Relaxed structures from a DFT study of interstitial H in amorphous In-Ga-Zn oxide (In:Ga:Zn = 2:1:3)

They can include metastable forms and reference structures, such as a clean host or a free molecule. Learned potentials proposed many of the starting structures, and made any amorphous part.

A periodic cell (Ga12In24O90Zn36), relaxed in r2SCAN:
162
Lattice="12.7144 0 0 0 12.7144 0 0 0 12.7144" pbc="T T T"
O 1.79 3.194 0.07
Zn 10.13 10.982 0.125
O 12.073 11.24 0.346
Zn 7.76 9.109 0.609
O 11.823 1.482 0.679
Zn 12.533 9.296 0.696
O 9.083 12.677 0.667
Zn 5.259 11.151 0.903
O 5.897 0.234 0.985
Zn 9.898 1.812 1.002
In 3.506 4.095 1.098
Zn 10.118 7.395 1.093
Zn 0.199 2.998 1.243
O 11.651 4.575 1.164
Zn 4.694 7.335 1.212
O 1.645 9.416 1.211
O 1.854 0.476 1.263
O 9.639 9.37 1.264
Ga 0.074 12.686 1.273
Ga 0.382 5.886 1.408
O 6.608 7.764 1.437
O 12.062 7.525 1.487
In 7.191 5.728 1.609
O 2.249 5.66 1.731
O 7.063 10.564 1.726
O 5.094 5.465 1.862
O 9.132 6.053 2.188
In 7.542 12.599 2.255
O 4.219 10.401 2.428
Zn 2.448 1.567 2.872
O 9.794 2.29 2.874
O 0.954 2.854 3.018
O 3.625 3.325 3.02
In 2.588 9.107 2.979
O 12.212 12.458 2.999
O 6.94 1.745 3.064
In 10.603 4.56 3.077
In 6.131 9.2 3.136
O 4.431 7.865 3.177
O 0.135 5.588 3.342
In 9.426 9.938 3.382
Zn 12.229 7.665 3.513
Zn 10.619 0.68 3.596
Ga 4.888 6.086 3.637
In 2.032 4.698 3.746
O 9.079 12.003 3.674
O 3.929 0.842 3.798
Zn 5.145 2.326 3.937
O 7.987 8.555 3.892
Ga 8.197 2.6 4.035
O 11.234 9.283 4.116
O 6.598 5.922 4.24
O 1.358 8.011 4.193
In 4.018 11.618 4.196
O 10.699 6.449 4.309
O 8.79 4.345 4.358
In 8.605 6.621 4.447
O 6.088 10.897 4.364
O 2.094 10.713 4.478
Zn 0.124 2.554 4.74
O 3.611 5.606 4.798
In 0.321 11.885 4.816
O 11.31 3.615 4.926
O 1.218 1.075 5.281
O 6.204 3.019 5.436
O 11.194 0.191 5.463
O 8.771 1.776 5.618
In 12.094 5.574 5.632
O 1.123 4.348 5.719
In 1.594 9.029 5.995
In 9.179 12.268 5.967
Zn 6.374 4.869 6.073
O 9.174 10.16 6.132
Zn 3.92 6.851 6.239
In 10.93 8.833 6.155
Ga 6.21 11.134 6.157
In 9.639 3.628 6.325
O 12.64 10.428 6.304
O 4.433 11.648 6.289
O 9.245 7.361 6.415
O 3.656 8.765 6.397
O 12.639 7.435 6.541
Zn 6.857 1.689 6.658
O 7.233 12.496 6.689
Ga 1.8 1.573 6.944
Zn 11.48 1.004 7.179
O 8.055 4.737 7.199
O 5.496 6.211 7.167
O 2.999 2.929 7.298
Ga 2.052 4.48 7.306
O 6.324 9.639 7.286
O 10.943 5.07 7.353
In 8.176 8.8 7.411
O 2.71 6.159 7.687
O 2.182 0.044 7.908
Ga 4.574 9.353 7.892
Ga 3.955 12.389 7.877
O 0.249 1.892 7.952
O 10.414 2.551 7.998
O 9.941 12.59 7.978
Zn 9.394 6.047 8.069
O 1.326 9.143 8.182
Ga 12.592 10.288 8.173
O 10.966 9.378 8.296
O 4.986 1.084 8.391
O 7.636 2.001 8.544
In 0.637 6.915 8.507
Zn 11.838 3.739 8.65
O 0.837 4.713 8.731
Zn 7.252 3.968 8.802
Ga 9.319 1.398 8.886
O 4.255 10.902 8.906
In 4.487 6.044 9.023
Zn 3.987 2.635 9.072
O 8.708 7.668 9.153
O 4.281 8.267 9.344
Zn 1.001 0.703 9.395
O 5.387 3.992 9.375
O 12.402 11.623 9.366
Zn 6.425 0.781 9.565
Zn 10.428 11.652 9.634
O 11.623 6.754 9.764
Zn 2.475 9.133 9.782
O 8.627 4.757 10.048
O 2.35 2.266 10.1
In 10.463 8.476 10.198
O 1.694 7.441 10.257
O 7.343 12.037 10.339
O 10.002 0.817 10.527
O 5.793 6.472 10.636
O 12.013 3.515 10.702
Zn 7.662 10.302 10.722
In 1.425 4.065 10.772
O 3.336 5.073 10.812
Zn 4.075 11.438 10.757
In 7.864 6.558 10.922
O 9.668 10.4 10.925
O 2.215 10.592 11.035
Zn 5.259 8.351 11.168
Zn 0.324 11.111 11.234
O 0.524 0.499 11.256
Zn 5.324 4.58 11.335
Zn 0.042 7.358 11.312
Zn 11.586 1.678 11.392
O 6.999 1.812 11.363
O 4.188 0.496 11.479
Zn 7.999 3.483 11.536
O 7.298 8.655 11.485
O 12.117 9.137 11.459
Zn 8.364 0.377 11.634
In 10.771 4.838 11.802
Zn 2.551 6.539 11.774
O 9.822 6.761 11.945
In 2.332 1.266 12.043
O 4.84 10.189 12.024
O 0.652 5.78 12.2
Ga 5.507 1.437 12.413
O 9.671 3.138 12.364
O 7.131 5.011 12.406
O 3.737 7.821 12.44
O 4.798 3.115 12.57
Zn 2.962 9.664 12.612
